Relaxed structures from a DFT study of Y on Mo's site at the 1/2⟨111⟩ screw dislocation in Mo (Im-3m)

They can include metastable forms and reference structures, such as a clean host or a free molecule. Learned potentials proposed many of the starting structures, and made any amorphous part.

The defect in the dipole's cell (Mo692Y), relaxed in PBEsol with the first 510 atoms held:
693
Lattice="26.8772 -24.396 1.3538 26.8772 24.396 -1.3538 0 0 8.1315" pbc="T T T"
Mo 27.551 21.079 -1.038
Mo 37.763 12.198 -0.619
Mo 14.741 12.197 -0.55
Mo 18.612 9.994 -0.378
Mo 33.944 9.976 -0.445
Mo 18.611 14.401 -0.379
Mo 33.944 14.419 -0.445
Mo 18.619 5.584 -0.28
Mo 22.465 7.778 -0.258
Mo 30.125 7.75 -0.296
Mo 26.304 9.98 -0.275
Mo 22.466 12.197 -0.3
Mo 30.128 12.197 -0.337
Mo 26.304 14.414 -0.275
Mo 22.464 16.616 -0.258
Mo 30.125 16.645 -0.294
Mo 30.104 3.303 -0.164
Mo 26.291 5.543 -0.197
Mo 26.291 18.851 -0.195
Mo 30.104 21.093 -0.162
Mo 18.591 1.157 -0.052
Mo 9.552 3.385 -0.087
Mo 22.445 3.35 -0.132
Mo 44.13 5.527 -0.096
Mo 26.25 1.105 -0.048
Mo 26.25 23.29 -0.046
Mo 40.315 3.336 0.076
Mo 9.573 7.785 0.066
Mo 33.864 -3.379 0.217
Mo 18.54 -3.298 0.217
Mo 37.721 -1.165 0.218
Mo 14.756 -1.093 0.219
Mo 40.31 7.77 0.152
Mo 46.767 -3.369 0.291
Mo 13.46 5.582 0.335
Mo 13.452 9.99 0.295
Mo 36.489 9.981 0.348
Mo 36.489 14.414 0.348
Mo 42.921 -1.168 0.367
Mo 4.481 -1.073 0.375
Mo 50.574 -1.123 0.409
Mo 36.49 5.544 0.408
Mo 14.707 -5.544 0.492
Mo 46.715 1.072 0.525
Mo 8.275 1.167 0.533
Mo 17.328 7.789 0.514
Mo 32.672 7.75 0.537
Mo 17.321 12.197 0.467
Mo 32.672 12.197 0.495
Mo 32.671 16.646 0.538
Mo 37.745 -9.991 0.606
Mo 37.737 -5.582 0.565
Mo 21.183 9.991 0.593
Mo 28.854 9.975 0.601
Mo 25.027 12.197 0.622
Mo 21.183 14.403 0.593
Mo 28.854 14.42 0.602
Mo 10.887 -7.77 0.749
Mo 36.44 1.092 0.681
Mo 13.476 1.164 0.683
Mo 32.656 3.297 0.683
Mo 17.332 3.379 0.684
Mo 28.844 5.531 0.683
Mo 21.181 5.573 0.682
Mo 25.023 7.767 0.661
Mo 25.022 16.627 0.661
Mo 21.18 18.821 0.681
Mo 28.843 18.864 0.685
Mo 41.624 -7.786 0.834
Mo 10.882 -3.336 0.824
Mo 28.804 1.088 0.845
Mo 24.998 3.333 0.777
Mo 42.866 3.307 0.773
Mo 8.274 5.585 0.841
Mo 24.997 21.062 0.779
Mo 24.946 -1.106 0.948
Mo 21.143 1.14 0.86
Mo 42.856 7.758 0.922
Mo 7.066 -5.528 0.996
Mo 41.644 -3.385 0.987
Mo 32.605 -1.158 0.952
Mo 17.288 -1.068 1.019
Mo 45.495 -5.585 1.072
Mo 39.037 1.108 1.125
Mo 12.16 3.405 1.129
Mo 39.036 5.555 1.128
Mo 12.16 7.783 1.13
Mo 39.037 9.986 1.128
Mo 49.321 -3.351 1.222
Mo 7.031 -1.067 1.238
Mo 17.254 -5.528 1.26
Mo 36.428 -3.385 1.264
Mo 45.468 -1.158 1.301
Mo 35.217 7.758 1.334
Mo 16.033 9.992 1.327
Mo 35.216 12.198 1.302
Mo 16.033 14.403 1.326
Mo 35.217 16.638 1.335
Mo 36.449 -7.785 1.418
Mo 13.438 -3.337 1.432
Mo 3.176 1.141 1.397
Mo 49.269 1.088 1.41
Mo 16.046 5.584 1.418
Mo 31.4 9.973 1.448
Mo 31.4 14.422 1.449
Mo 13.434 -12.198 1.52
Mo 13.433 -7.771 1.506
Mo 35.207 3.307 1.482
Mo 31.394 5.524 1.536
Mo 19.9 7.787 1.502
Mo 23.747 9.985 1.53
Mo 19.897 12.197 1.456
Mo 27.58 12.197 1.513
Mo 23.747 14.409 1.53
Mo 19.899 16.607 1.502
Mo 31.394 18.871 1.538
Mo 40.328 -9.991 1.648
Mo 41.633 1.091 1.572
Mo 10.846 1.166 1.581
Mo 45.417 3.297 1.571
Mo 6.988 3.379 1.576
Mo 19.891 3.368 1.649
Mo 23.737 5.558 1.61
Mo 27.576 7.757 1.552
Mo 27.576 16.637 1.553
Mo 23.736 18.836 1.611
Mo 40.336 -5.583 1.687
Mo 31.358 1.073 1.729
Mo 16.045 1.166 1.726
Mo 27.551 3.316 1.671
Mo 27.551 21.079 1.672
Mo 27.5 -23.273 1.845
Mo 9.613 -5.544 1.763
Mo 27.5 -1.123 1.845
Mo 23.697 1.122 1.766
Mo 41.583 5.543 1.848
Mo 44.204 -7.79 1.866
Mo 35.151 -1.167 1.885
Mo 19.838 -1.074 1.882
Mo 10.861 5.582 1.923
Mo 41.585 9.981 1.909
Mo 44.208 -3.379 2.035
Mo 5.78 -3.297 2.04
Mo 40.35 -1.167 2.029
Mo 9.564 -1.092 2.039
Mo 15.989 -3.308 2.129
Mo 37.763 7.77 2.105
Mo 37.763 12.198 2.091
Mo 35.15 -5.585 2.193
Mo 1.927 -1.089 2.201
Mo 48.02 -1.142 2.214
Mo 37.759 3.336 2.178
Mo 14.747 7.785 2.193
Mo 14.741 12.197 2.161
Mo 15.98 -7.759 2.277
Mo 51.823 1.105 2.303
Mo 5.729 1.157 2.31
Mo 14.768 3.384 2.347
Mo 18.612 9.994 2.332
Mo 33.944 9.976 2.265
Mo 18.611 14.401 2.332
Mo 33.944 14.419 2.266
Mo 44.165 1.067 2.373
Mo 33.943 5.527 2.351
Mo 18.619 5.584 2.431
Mo 30.125 7.75 2.415
Mo 26.304 9.98 2.436
Mo 22.466 12.197 2.411
Mo 30.128 12.197 2.373
Mo 26.304 14.414 2.436
Mo 30.125 16.645 2.417
Mo 39.037 -12.198 2.483
Mo 12.16 -9.986 2.483
Mo 39.036 -7.784 2.481
Mo 12.16 -5.555 2.483
Mo 39.037 -3.406 2.482
Mo 12.159 -1.109 2.486
Mo 30.104 3.303 2.546
Mo 26.291 5.543 2.514
Mo 22.465 7.778 2.452
Mo 22.464 16.616 2.452
Mo 26.291 18.851 2.515
Mo 30.104 21.093 2.549
Mo 33.908 1.067 2.592
Mo 9.552 3.385 2.624
Mo 22.445 3.35 2.579
Mo 44.13 5.527 2.615
Mo 26.25 1.105 2.663
Mo 18.591 1.157 2.659
Mo 26.25 23.29 2.665
Mo 42.922 -5.586 2.769
Mo 8.331 -3.307 2.838
Mo 22.392 -1.089 2.766
Mo 30.053 -1.141 2.751
Mo 40.315 3.336 2.786
Mo 9.573 7.785 2.777
Mo 33.864 -3.379 2.928
Mo 18.54 -3.298 2.928
Mo 37.721 -1.165 2.929
Mo 14.756 -1.093 2.93
Mo 40.31 7.77 2.862
Mo 46.767 -3.369 3.001
Mo 13.46 5.582 3.046
Mo 13.452 9.99 3.005
Mo 42.921 -1.168 3.078
Mo 4.481 -1.073 3.086
Mo 50.574 -1.123 3.12
Mo 36.49 5.544 3.118
Mo 36.489 9.981 3.058
Mo 36.489 14.414 3.059
Mo 14.707 -5.544 3.203
Mo 46.715 1.072 3.236
Mo 8.275 1.167 3.243
Mo 17.328 7.789 3.224
Mo 32.672 7.75 3.247
Mo 17.321 12.197 3.178
Mo 32.672 12.197 3.205
Mo 32.671 16.646 3.249
Mo 37.745 -14.406 3.317
Mo 14.708 -9.982 3.263
Mo 37.745 -9.991 3.316
Mo 37.737 -5.582 3.276
Mo 21.183 9.991 3.303
Mo 28.854 9.975 3.312
Mo 25.027 12.197 3.332
Mo 21.183 14.403 3.303
Mo 28.854 14.42 3.313
Mo 36.441 1.092 3.392
Mo 13.476 1.164 3.394
Mo 32.656 3.297 3.394
Mo 17.332 3.379 3.394
Mo 28.844 5.531 3.393
Mo 21.181 5.573 3.393
Mo 25.023 7.767 3.371
Mo 25.022 16.627 3.372
Mo 21.18 18.821 3.392
Mo 28.844 18.864 3.396
Mo 10.887 -7.77 3.459
Mo 41.624 -7.786 3.545
Mo 10.882 -3.336 3.535
Mo 24.998 3.333 3.488
Mo 42.866 3.307 3.483
Mo 24.997 21.062 3.489
Mo 21.143 1.14 3.571
Mo 28.804 1.088 3.556
Mo 8.274 5.585 3.552
Mo 42.856 7.758 3.633
Mo 7.066 -5.528 3.707
Mo 41.644 -3.385 3.697
Mo 32.605 -1.158 3.663
Mo 17.288 -1.068 3.73
Mo 24.946 -1.106 3.658
Mo 45.495 -5.585 3.782
Mo 39.037 1.108 3.835
Mo 12.16 3.405 3.839
Mo 39.036 5.555 3.839
Mo 12.16 7.783 3.84
Mo 39.037 9.986 3.839
Mo 49.321 -3.351 3.932
Mo 7.031 -1.067 3.949
Mo 17.254 -5.528 3.97
Mo 36.429 -3.385 3.975
Mo 45.468 -1.158 4.011
Mo 35.217 7.758 4.045
Mo 16.033 9.992 4.037
Mo 35.216 12.198 4.013
Mo 16.033 14.403 4.036
Mo 35.217 16.638 4.045
Mo 36.449 -7.785 4.129
Mo 13.438 -3.337 4.143
Mo 3.176 1.141 4.108
Mo 49.269 1.088 4.12
Mo 16.046 5.584 4.129
Mo 13.434 -12.198 4.23
Mo 13.433 -7.771 4.217
Mo 35.207 3.307 4.193
Mo 31.394 5.524 4.246
Mo 19.9 7.787 4.213
Mo 23.747 9.985 4.24
Mo 31.4 9.973 4.158
Mo 19.897 12.197 4.166
Mo 27.58 12.197 4.223
Mo 23.747 14.409 4.24
Mo 31.4 14.422 4.159
Mo 19.899 16.607 4.212
Mo 31.394 18.871 4.248
Mo 41.633 1.091 4.283
Mo 10.846 1.166 4.292
Mo 45.417 3.297 4.281
Mo 6.988 3.379 4.286
Mo 23.737 5.558 4.321
Mo 27.576 7.757 4.262
Mo 27.576 16.637 4.264
Mo 23.736 18.836 4.321
Mo 40.328 -9.991 4.359
Mo 40.336 -5.583 4.398
Mo 31.358 1.073 4.439
Mo 16.045 1.166 4.437
Mo 27.551 3.316 4.381
Mo 19.891 3.368 4.359
Mo 27.551 21.079 4.383
Mo 9.613 -5.544 4.473
Mo 23.697 1.122 4.476
Mo 27.5 -23.273 4.556
Mo 44.204 -7.79 4.576
Mo 35.151 -1.167 4.596
Mo 19.838 -1.074 4.593
Mo 27.5 -1.123 4.556
Mo 41.583 5.543 4.558
Mo 10.861 5.582 4.634
Mo 41.585 9.981 4.619
Mo 44.209 -3.379 4.746
Mo 40.351 -1.167 4.739
Mo 9.564 -1.092 4.749
Mo 5.78 -3.298 4.751
Mo 15.989 -3.308 4.839
Mo 37.763 7.77 4.815
Mo 37.763 12.198 4.802
Mo 35.15 -5.585 4.903
Mo 1.927 -1.089 4.911
Mo 48.02 -1.142 4.924
Mo 37.759 3.336 4.889
Mo 14.747 7.785 4.903
Mo 14.741 12.197 4.871
Mo 15.98 -7.759 4.987
Mo 51.823 1.105 5.013
Mo 5.729 1.157 5.021
Mo 18.612 9.994 5.043
Mo 33.944 9.976 4.976
Mo 18.611 14.401 5.042
Mo 33.944 14.419 4.976
Mo 44.165 1.067 5.083
Mo 14.768 3.384 5.058
Mo 33.943 5.527 5.062
Mo 18.619 5.584 5.141
Mo 30.125 7.75 5.125
Mo 26.304 9.98 5.146
Mo 22.466 12.197 5.121
Mo 30.128 12.197 5.084
Mo 26.304 14.414 5.146
Mo 30.125 16.645 5.127
Mo 39.037 -12.198 5.193
Mo 12.16 -9.986 5.193
Mo 39.036 -7.784 5.192
Mo 12.16 -5.555 5.193
Mo 39.037 -3.406 5.193
Mo 12.159 -1.109 5.196
Mo 26.291 5.543 5.224
Mo 22.465 7.778 5.163
Mo 22.464 16.616 5.163
Mo 26.291 18.851 5.226
Mo 33.908 1.067 5.302
Mo 30.104 3.303 5.257
Mo 9.552 3.385 5.334
Mo 22.445 3.35 5.289
Mo 44.13 5.527 5.325
Mo 30.104 21.093 5.259
Mo 26.25 1.105 5.373
Mo 18.591 1.157 5.369
Mo 26.25 23.29 5.375
Mo 42.922 -5.586 5.48
Mo 8.331 -3.307 5.549
Mo 22.392 -1.089 5.476
Mo 30.053 -1.141 5.462
Mo 40.315 3.336 5.497
Mo 9.573 7.785 5.487
Mo 33.864 -3.379 5.638
Mo 18.54 -3.298 5.638
Mo 37.721 -1.164 5.639
Mo 14.756 -1.093 5.64
Mo 40.31 7.77 5.573
Mo 46.767 -3.369 5.712
Mo 13.452 9.99 5.716
Mo 42.921 -1.168 5.788
Mo 4.481 -1.073 5.796
Mo 50.574 -1.123 5.83
Mo 36.49 5.544 5.829
Mo 13.46 5.582 5.756
Mo 36.489 9.981 5.769
Mo 36.489 14.414 5.769
Mo 14.707 -5.544 5.913
Mo 46.715 1.072 5.946
Mo 17.328 7.789 5.935
Mo 17.321 12.197 5.888
Mo 32.672 12.197 5.916
Mo 37.745 -14.406 6.027
Mo 14.708 -9.982 5.973
Mo 37.745 -9.991 6.027
Mo 37.737 -5.582 5.986
Mo 8.275 1.167 5.954
Mo 32.672 7.75 5.958
Mo 21.183 9.991 6.014
Mo 28.854 9.975 6.022
Mo 25.027 12.197 6.043
Mo 21.183 14.403 6.014
Mo 28.854 14.42 6.024
Mo 32.671 16.646 5.96
Mo 36.44 1.092 6.102
Mo 13.476 1.164 6.105
Mo 32.656 3.297 6.104
Mo 17.332 3.379 6.105
Mo 28.844 5.531 6.104
Mo 21.181 5.573 6.103
Mo 25.023 7.767 6.082
Mo 25.022 16.627 6.083
Mo 21.18 18.821 6.103
Mo 28.844 18.864 6.107
Mo 10.887 -7.77 6.17
Mo 10.882 -3.336 6.245
Mo 24.998 3.333 6.198
Mo 42.866 3.307 6.194
Mo 24.997 21.062 6.2
Mo 41.624 -7.786 6.255
Mo 21.143 1.14 6.281
Mo 28.804 1.088 6.266
Mo 8.274 5.585 6.262
Mo 42.856 7.758 6.343
Mo 7.066 -5.528 6.417
Mo 41.644 -3.385 6.408
Mo 32.605 -1.158 6.374
Mo 17.288 -1.068 6.44
Mo 24.946 -1.106 6.369
Mo 45.495 -5.585 6.493
Mo 39.037 1.108 6.546
Mo 39.036 5.555 6.55
Mo 39.037 9.986 6.549
Mo 49.321 -3.351 6.643
Mo 12.16 3.405 6.55
Mo 12.16 7.783 6.551
Mo 17.254 -5.528 6.681
Mo 36.428 -3.385 6.685
Mo 45.468 -1.158 6.722
Mo 7.031 -1.067 6.659
Mo 16.033 9.992 6.748
Mo 35.216 12.198 6.724
Mo 16.033 14.403 6.747
Mo 36.449 -7.785 6.839
Mo 3.176 1.141 6.819
Mo 49.269 1.088 6.83
Mo 16.046 5.584 6.839
Mo 35.217 7.758 6.756
Mo 35.217 16.638 6.756
Mo 13.434 -12.198 6.941
Mo 13.433 -7.771 6.927
Mo 13.438 -3.337 6.854
Mo 35.207 3.307 6.903
Mo 19.9 7.787 6.924
Mo 31.4 9.973 6.869
Mo 19.897 12.197 6.877
Mo 27.58 12.197 6.934
Mo 31.4 14.422 6.87
Mo 19.899 16.607 6.923
Mo 41.633 1.091 6.994
Mo 10.846 1.166 7.003
Mo 45.417 3.297 6.992
Mo 6.988 3.379 6.997
Mo 31.394 5.524 6.957
Mo 23.737 5.558 7.032
Mo 27.576 7.757 6.973
Mo 23.747 9.985 6.951
Mo 23.747 14.409 6.951
Mo 27.576 16.637 6.974
Mo 23.736 18.836 7.032
Mo 31.394 18.871 6.959
Mo 40.328 -9.991 7.069
Mo 40.336 -5.583 7.108
Mo 31.358 1.073 7.149
Mo 16.045 1.166 7.148
Mo 27.551 3.316 7.092
Mo 19.891 3.368 7.07
Mo 9.613 -5.544 7.184
Mo 23.697 1.122 7.187
Mo 27.5 -23.273 7.266
Mo 44.204 -7.79 7.287
Mo 35.152 -1.167 7.306
Mo 19.838 -1.074 7.304
Mo 27.5 -1.123 7.266
Mo 41.583 5.543 7.269
Mo 10.861 5.582 7.345
Mo 41.585 9.981 7.329
Mo 40.351 -1.167 7.449
Mo 44.209 -3.379 7.457
Mo 5.78 -3.297 7.462
Mo 15.989 -3.308 7.55
Mo 9.564 -1.092 7.46
Mo 37.763 7.77 7.526
Mo 35.15 -5.585 7.614
Mo 1.927 -1.089 7.622
Mo 48.02 -1.142 7.634
Mo 37.759 3.336 7.599
Mo 14.747 7.785 7.614
Mo 15.98 -7.759 7.698
Mo 51.823 1.105 7.724
Mo 5.729 1.157 7.732
Mo 44.165 1.067 7.793
Mo 14.768 3.384 7.769
Mo 33.943 5.527 7.772
Mo 39.037 -12.198 7.903
Mo 12.16 -9.986 7.904
Mo 39.036 -7.784 7.902
Mo 12.16 -5.555 7.904
Mo 39.037 -3.406 7.904
Mo 12.159 -1.109 7.907
Mo 33.908 1.067 8.012
Mo 42.922 -5.586 8.191
Mo 22.392 -1.089 8.187
Mo 30.053 -1.141 8.172
Mo 8.33 -3.307 8.26
Mo 37.745 -14.406 8.737
Mo 14.708 -9.982 8.684
Mo 4.432 3.365 0.61
Mo 46.678 5.522 0.719
Mo 28.753 -3.346 1.033
Mo 24.903 -18.861 1.094
Mo 24.903 -5.535 1.096
Mo 21.091 -3.302 1.064
Mo 32.582 -18.814 1.183
Mo 21.065 -16.652 1.193
Mo 28.734 -16.618 1.165
Mo 24.877 -14.445 1.154
Mo 21.067 -12.198 1.243
Mo 28.764 -12.198 1.181
Mo 24.877 -9.951 1.155
Mo 28.733 -7.778 1.165
Mo 21.065 -7.745 1.195
Mo 32.581 -5.581 1.181
Mo 17.249 -14.421 1.346
Mo 32.594 -14.405 1.277
Mo 17.249 -9.976 1.347
Mo 32.594 -9.992 1.277
Mo 36.458 -12.198 1.45
Mo 23.644 -21.083 1.938
Mo 23.644 -3.314 1.94
Mo 27.461 -18.843 2.001
Mo 23.612 -16.655 2.049
Mo 27.461 -5.554 2.002
Mo 31.308 -3.365 1.963
Mo 31.302 -16.612 2.111
Mo 27.486 -14.474 2.054
Mo 23.541 -12.198 2.077
Mo 31.32 -12.198 2.148
Mo 27.486 -9.921 2.054
Mo 31.301 -7.784 2.11
Mo 23.611 -7.74 2.051
Mo 19.8 -5.523 2.075
Mo 19.791 -14.425 2.164
Mo 19.792 -9.972 2.165
Mo 35.167 -14.404 2.285
Mo 15.977 -12.198 2.31
Mo 35.167 -9.993 2.285
Mo 47.968 3.299 2.417
Mo 26.199 -21.067 2.832
Mo 26.198 -3.329 2.833
Mo 22.351 -18.868 2.927
Mo 30.018 -18.825 2.928
Mo 26.174 -16.645 2.949
Mo 30.018 -5.571 2.927
Mo 22.351 -5.528 2.929
Mo 22.328 -14.429 3.009
Mo 30.028 -14.413 3.019
Y 26.171 -12.198 2.99
Mo 22.328 -9.967 3.01
Mo 30.028 -9.983 3.019
Mo 26.174 -7.75 2.95
Mo 18.521 -16.649 3.073
Mo 33.874 -16.609 3.099
Mo 18.521 -12.198 3.115
Mo 33.878 -12.198 3.145
Mo 33.873 -7.788 3.097
Mo 18.521 -7.748 3.074
Mo 4.431 3.366 3.32
Mo 46.677 5.521 3.429
Mo 28.754 -21.049 3.743
Mo 28.753 -3.347 3.742
Mo 24.905 -18.858 3.805
Mo 24.905 -5.538 3.807
Mo 21.09 -3.301 3.774
Mo 32.581 -18.814 3.893
Mo 21.067 -16.649 3.903
Mo 28.743 -16.634 3.877
Mo 24.856 -14.48 3.909
Mo 28.805 -12.198 3.941
Mo 24.855 -9.915 3.91
Mo 28.742 -7.762 3.878
Mo 21.067 -7.747 3.905
Mo 32.58 -5.582 3.891
Mo 32.59 -14.404 3.988
Mo 21.05 -12.198 3.957
Mo 32.59 -9.992 3.988
Mo 17.249 -14.421 4.056
Mo 17.25 -9.977 4.057
Mo 36.46 -12.198 4.16
Mo 23.645 -21.084 4.648
Mo 23.644 -3.313 4.65
Mo 27.463 -18.846 4.712
Mo 27.462 -5.551 4.713
Mo 31.307 -3.367 4.673
Mo 23.621 -16.64 4.763
Mo 31.304 -16.615 4.821
Mo 27.467 -14.438 4.813
Mo 23.583 -12.198 4.831
Mo 27.467 -9.958 4.813
Mo 23.621 -7.756 4.765
Mo 31.303 -7.781 4.821
Mo 19.799 -5.522 4.785
Mo 19.788 -14.425 4.874
Mo 31.299 -12.198 4.859
Mo 19.788 -9.972 4.875
Mo 35.167 -14.405 4.995
Mo 15.979 -12.198 5.02
Mo 35.167 -9.992 4.994
Mo 47.969 3.301 5.128
Mo 26.199 -21.066 5.543
Mo 26.198 -3.33 5.544
Mo 22.347 -18.875 5.636
Mo 30.021 -18.829 5.641
Mo 30.02 -5.567 5.64
Mo 22.347 -5.522 5.638
Mo 26.18 -16.647 5.666
Mo 22.324 -14.425 5.726
Mo 30.028 -14.419 5.736
Mo 22.324 -9.971 5.728
Mo 30.028 -9.977 5.736
Mo 26.18 -7.749 5.667
Mo 18.522 -16.649 5.783
Mo 33.872 -16.608 5.81
Mo 18.517 -12.198 5.827
Mo 26.17 -12.198 5.776
Mo 33.872 -7.789 5.808
Mo 18.522 -7.749 5.785
Mo 33.886 -12.198 5.854
Mo 4.431 3.366 6.032
Mo 46.676 5.521 6.14
Mo 28.754 -21.051 6.453
Mo 24.902 -18.858 6.513
Mo 24.902 -5.538 6.514
Mo 21.091 -3.302 6.485
Mo 28.753 -3.345 6.453
Mo 32.583 -18.815 6.602
Mo 21.068 -16.652 6.611
Mo 28.74 -16.629 6.586
Mo 24.882 -14.435 6.597
Mo 28.753 -12.198 6.624
Mo 24.882 -9.961 6.597
Mo 28.739 -7.767 6.586
Mo 21.068 -7.744 6.613
Mo 32.582 -5.581 6.601
Mo 32.592 -14.402 6.696
Mo 21.055 -12.198 6.666
Mo 32.592 -9.995 6.695
Mo 17.248 -14.422 6.766
Mo 17.248 -9.975 6.766
Mo 36.458 -12.198 6.87
Mo 23.645 -21.085 7.359
Mo 27.464 -18.843 7.425
Mo 27.464 -5.553 7.426
Mo 31.307 -3.367 7.384
Mo 23.644 -3.312 7.361
Mo 23.615 -16.651 7.472
Mo 31.301 -16.615 7.534
Mo 27.461 -14.429 7.501
Mo 23.594 -12.198 7.52
Mo 27.461 -9.966 7.502
Mo 31.301 -7.781 7.534
Mo 23.614 -7.745 7.474
Mo 19.799 -5.522 7.497
Mo 19.789 -14.423 7.587
Mo 31.314 -12.198 7.57
Mo 19.789 -9.974 7.588
Mo 35.169 -14.405 7.707
Mo 15.979 -12.198 7.731
Mo 35.169 -9.991 7.706
Mo 47.968 3.301 7.839
Mo 26.199 -21.066 8.252
Mo 22.349 -18.872 8.346
Mo 30.022 -18.832 8.35
Mo 26.169 -12.198 8.336
Mo 30.022 -5.564 8.349
Mo 22.349 -5.524 8.348
Mo 26.199 -3.33 8.254
Mo 26.169 -16.647 8.364
Mo 22.33 -14.435 8.424
Mo 30.034 -14.409 8.434
Mo 22.33 -9.961 8.425
Mo 30.033 -9.987 8.434
Mo 26.169 -7.748 8.364
Mo 18.522 -16.648 8.493
Mo 33.872 -16.608 8.519
Mo 18.513 -12.198 8.537
Mo 33.871 -7.788 8.518
Mo 18.522 -7.749 8.495
Mo 33.884 -12.198 8.564
Mo 28.754 -21.05 9.165
